Relaxed crystal structures

Be4As2S (P42/nmc), relaxed in r2SCAN+rVV10:
{"group": "P4_2/nmc", "origin": 1, "cell": {"a": 3.641, "c": 15.42}, "sites": [["S", "2a", 0, 0, 0], ["As", "4c", 0, 0, 0.3383], ["Be", "4d", 0, 0.5, 0.0734], ["Be", "4d", 0, 0.5, 0.2554]]}

Be2Si (Fm-3m), relaxed in r2SCAN+rVV10:
{"group": "Fm-3m", "cell": {"a": 5.278}, "sites": [["Si", "4a", 0, 0, 0], ["Be", "8c", 0.25, 0.25, 0.25]]}

Be4As2S (P3m1), relaxed in r2SCAN+rVV10:
{"group": "P3m1", "cell": {"a": 3.638, "c": 8.972}, "sites": [["As", "1a", 0, 0, 0], ["Be", "1b", "1/3", "2/3", 0.1009], ["S", "1b", "1/3", "2/3", 0.3293], ["Be", "1c", "2/3", "1/3", 0.4021], ["As", "1c", "2/3", "1/3", 0.6493], ["Be", "1a", 0, 0, 0.728], ["Be", "1c", "2/3", "1/3", 0.8849]]}

Be4As2S (P-4m2), relaxed in r2SCAN+rVV10:
{"group": "P-4m2", "cell": {"a": 3.641, "c": 15.424}, "sites": [["Be", "1a", 0, 0, 0], ["S", "2g", 0, 0.5, 0.0747], ["Be", "2f", 0.5, 0.5, 0.1481], ["As", "2g", 0, 0.5, 0.7636], ["Be", "2e", 0, 0, 0.3193], ["Be", "2f", 0.5, 0.5, 0.3302], ["As", "2g", 0, 0.5, 0.4134], ["Be", "1d", 0, 0, 0.5]]}
